Relaxed structures: P63mc InN(11-20) on Pm-3m KZnF3(110)

2 cells of InN(11-20) on 3 of KZnF3(110), with [0001] along [1-10]; the film is strained by −0.3% and −1.3% in the plane and +0.9% along its normal. The learned potential PET-MAD placed the film on the substrate, for up to three pairs of terminations. DFT then relaxed up to 6 Å on each side of the interface, with the rest of the substrate held and the rest of the film rigid, and the same atoms of each slab alone.

The interface (63 F, 52 In, 21 K, 52 N and 21 Zn atoms), relaxed in r2SCAN+rVV10:
209
Lattice="0 5.7055 0 -12.1032 0 0 0 0 56" pbc="T T F"
F -10.085 4.292 6.631
F -6.051 4.292 6.631
F -2.017 4.292 6.631
K -8.07 5.515 7.708
K -4.035 5.515 7.708
K -0.001 5.515 7.708
F -8.071 2.564 7.79
F -4.037 2.564 7.79
F -0.003 2.564 7.79
Zn -10.088 2.871 7.848
Zn -6.054 2.871 7.848
Zn -2.019 2.871 7.848
F -10.086 1.279 9.042
F -6.052 1.279 9.042
F -2.017 1.279 9.042
F -10.089 4.135 9.39
F -6.055 4.135 9.39
F -2.02 4.135 9.39
F -8.068 0.022 10.637
F -4.034 0.022 10.637
F 0 0.022 10.637
Zn -10.086 5.703 10.633
Zn -6.052 5.703 10.633
Zn -2.018 5.703 10.633
K -8.069 2.811 10.664
K -4.035 2.811 10.664
K 0 2.811 10.664
F -10.086 1.426 12.068
F -6.052 1.426 12.068
F -2.017 1.426 12.068
F -10.086 4.279 12.068
F -6.052 4.279 12.068
F -2.017 4.279 12.068
K -8.069 0 13.495
K -4.034 0 13.495
K 0 0 13.495
Zn -10.086 2.853 13.495
F -8.069 2.853 13.495
Zn -6.052 2.853 13.495
F -4.034 2.853 13.495
Zn -2.017 2.853 13.495
F 0 2.853 13.495
F -10.086 1.426 14.921
F -6.052 1.426 14.921
F -2.017 1.426 14.921
F -10.086 4.279 14.921
F -6.052 4.279 14.921
F -2.017 4.279 14.921
Zn -10.086 0 16.347
F -8.069 0 16.347
Zn -6.052 0 16.347
F -4.034 0 16.347
Zn -2.017 0 16.347
F 0 0 16.347
K -8.069 2.853 16.347
K -4.034 2.853 16.347
K 0 2.853 16.347
F -10.086 1.426 17.774
F -6.052 1.426 17.774
F -2.017 1.426 17.774
F -10.086 4.279 17.774
F -6.052 4.279 17.774
F -2.017 4.279 17.774
K -8.069 0 19.2
K -4.034 0 19.2
K 0 0 19.2
Zn -10.086 2.853 19.2
F -8.069 2.853 19.2
Zn -6.052 2.853 19.2
F -4.034 2.853 19.2
Zn -2.017 2.853 19.2
F 0 2.853 19.2
F -10.086 1.426 20.627
F -6.052 1.426 20.627
F -2.017 1.426 20.627
F -10.086 4.279 20.627
F -6.052 4.279 20.627
F -2.017 4.279 20.627
F -8.03 0.002 21.966
Zn -6.053 0.001 21.983
Zn -1.969 0.024 22.002
K -3.986 2.81 21.966
F -0.036 5.539 22.043
F -4.005 5.593 22.048
K -8.279 2.858 22.114
Zn -10.112 5.683 22.076
K -12.013 2.812 22.552
F -6.037 1.496 23.376
F -10.075 1.357 23.476
F -10.023 4.323 23.493
F -1.963 1.004 23.627
F -6.071 4.443 23.58
K -8.107 0.104 24.569
F -3.964 3.006 24.622
K -4.132 0.205 24.721
Zn -5.941 2.907 24.747
F -1.308 3.684 24.747
F -7.903 2.899 24.972
K -11.747 5.649 25.081
Zn -2.534 2.987 26.014
F -11.082 2.342 26.305
F -5.6 1.9 26.352
Zn -9.223 2.873 26.437
F -9.39 4.849 26.525
F -3.247 4.76 26.653
N -2.186 2.164 27.733
N -6.276 4.955 27.851
N -0.134 5.03 27.893
N -8.353 2.107 27.968
In -0.188 2.949 28.002
In -8.2 0.002 28.122
In -2.068 0.068 28.066
In -6.365 2.89 28.091
In -3.198 2.851 29.585
In -5.236 5.649 29.593
N -11.324 2.129 29.719
N -5.211 2.105 29.687
N -3.199 5.001 29.707
In -11.306 5.675 29.682
In -9.305 2.822 29.771
N -9.287 4.971 29.787
N -2.249 2.148 31.421
N -8.235 2.124 31.495
In -6.195 2.824 31.482
In -0.21 2.835 31.503
N -6.189 4.985 31.457
N -0.187 4.993 31.498
In -8.224 5.668 31.518
In -2.222 5.686 31.492
N -11.287 2.126 33.263
N -5.236 2.126 33.263
In -9.251 2.816 33.263
In -3.2 2.816 33.263
N -9.244 4.979 33.263
N -3.193 4.979 33.263
In -11.284 5.668 33.263
In -5.232 5.668 33.263
N -8.261 2.126 35.05
N -2.21 2.126 35.05
In -6.226 2.816 35.05
In -0.174 2.816 35.05
N -6.218 4.979 35.049
N -0.167 4.979 35.049
In -8.258 5.668 35.049
In -2.206 5.668 35.049
N -11.287 2.126 36.836
N -5.236 2.126 36.836
In -9.251 2.816 36.836
In -3.2 2.816 36.836
N -9.244 4.979 36.835
N -3.193 4.979 36.835
In -11.284 5.668 36.835
In -5.232 5.668 36.835
N -8.261 2.126 38.622
N -2.21 2.126 38.622
In -6.226 2.816 38.622
In -0.174 2.816 38.622
N -6.218 4.979 38.621
N -0.167 4.979 38.621
In -8.258 5.668 38.621
In -2.206 5.668 38.621
N -11.287 2.126 40.408
N -5.236 2.126 40.408
In -9.251 2.816 40.408
In -3.2 2.816 40.408
N -9.244 4.979 40.407
N -3.193 4.979 40.407
In -11.284 5.668 40.408
In -5.232 5.668 40.408
N -8.261 2.126 42.194
N -2.21 2.126 42.194
In -6.226 2.816 42.194
In -0.174 2.816 42.194
N -6.218 4.979 42.194
N -0.167 4.979 42.194
In -8.258 5.668 42.194
In -2.206 5.668 42.194
N -11.287 2.126 43.98
N -5.236 2.126 43.98
In -9.251 2.816 43.98
In -3.2 2.816 43.98
N -9.244 4.979 43.98
N -3.193 4.979 43.98
In -11.284 5.668 43.98
In -5.232 5.668 43.98
In -6.236 2.827 45.737
In -0.184 2.827 45.737
In -8.246 5.679 45.737
In -2.195 5.679 45.737
N -8.273 2.136 45.774
N -2.221 2.136 45.774
N -6.209 4.989 45.774
N -0.158 4.989 45.774
N -11.298 2.126 47.542
N -5.247 2.126 47.542
N -9.237 4.979 47.543
N -3.186 4.979 47.543
In -9.278 2.821 47.585
In -3.226 2.821 47.585
In -11.257 5.674 47.586
In -5.206 5.674 47.586
In -8.059 0.109 49.112
In -2.007 0.109 49.112
In -6.426 2.96 49.113
In -0.374 2.96 49.113
N -8.314 2.133 49.365
N -2.263 2.133 49.365
N -6.171 4.985 49.365
N -0.119 4.985 49.365

The strained slab of P63mc InN(11-20) alone (52 In and 52 N atoms), relaxed in r2SCAN+rVV10:
104
Lattice="0 5.7055 0 -12.1032 0 0 0 0 34.56" pbc="T T F"
N -8.307 2.143 6.537
N -2.256 2.144 6.537
N -6.175 4.996 6.538
N -0.123 4.996 6.538
In -8.076 0.106 6.765
In -2.024 0.107 6.765
In -6.406 2.959 6.764
In -0.355 2.959 6.764
In -9.271 2.823 8.318
In -3.219 2.824 8.318
In -11.263 5.676 8.318
In -5.211 5.676 8.319
N -11.293 2.128 8.358
N -5.241 2.128 8.358
N -9.241 4.98 8.358
N -3.19 4.98 8.358
N -8.274 2.138 10.136
N -2.222 2.137 10.136
N -6.21 4.99 10.135
N -0.158 4.99 10.135
In -6.235 2.827 10.156
In -0.183 2.827 10.156
In -8.249 5.68 10.155
In -2.197 5.68 10.156
N -11.289 2.129 11.923
N -5.237 2.129 11.923
In -9.253 2.819 11.923
In -3.201 2.819 11.923
N -9.246 4.982 11.922
N -3.194 4.982 11.922
In -11.285 5.671 11.922
In -5.234 5.671 11.922
N -8.263 2.129 13.709
N -2.212 2.129 13.709
In -6.227 2.819 13.709
In -0.176 2.819 13.709
N -6.22 4.982 13.709
N -0.169 4.982 13.709
In -8.259 5.671 13.709
In -2.208 5.671 13.709
N -11.289 2.129 15.495
N -5.237 2.129 15.495
In -9.253 2.819 15.495
In -3.201 2.819 15.495
N -9.246 4.982 15.495
N -3.194 4.982 15.495
In -11.285 5.671 15.495
In -5.234 5.671 15.495
N -8.263 2.129 17.281
N -2.212 2.129 17.281
In -6.227 2.819 17.281
In -0.176 2.819 17.281
N -6.22 4.982 17.281
N -0.169 4.982 17.281
In -8.259 5.671 17.281
In -2.208 5.671 17.281
N -11.289 2.129 19.067
N -5.237 2.129 19.067
In -9.253 2.819 19.067
In -3.201 2.819 19.067
N -9.246 4.982 19.067
N -3.194 4.982 19.067
In -11.285 5.671 19.067
In -5.234 5.671 19.067
N -8.263 2.129 20.853
N -2.212 2.129 20.853
In -6.227 2.819 20.853
In -0.176 2.819 20.853
N -6.22 4.982 20.853
N -0.169 4.982 20.853
In -8.259 5.671 20.853
In -2.208 5.671 20.853
N -11.289 2.129 22.64
N -5.237 2.129 22.64
In -9.253 2.819 22.64
In -3.201 2.819 22.64
N -9.246 4.982 22.639
N -3.194 4.982 22.639
In -11.285 5.671 22.639
In -5.234 5.671 22.639
N -8.275 2.139 24.433
N -2.223 2.139 24.433
In -6.237 2.83 24.396
In -0.186 2.83 24.396
N -6.211 4.992 24.434
N -0.159 4.992 24.434
In -8.248 5.682 24.396
In -2.196 5.682 24.396
N -11.3 2.13 26.202
N -5.248 2.13 26.202
In -9.279 2.825 26.244
In -3.228 2.825 26.244
N -9.239 4.982 26.202
N -3.187 4.982 26.202
In -11.259 5.677 26.245
In -5.207 5.677 26.245
In -8.06 0.112 27.772
In -2.009 0.112 27.772
In -6.427 2.963 27.772
In -0.376 2.963 27.772
N -8.316 2.136 28.025
N -2.264 2.136 28.025
N -6.172 4.988 28.024
N -0.121 4.988 28.024
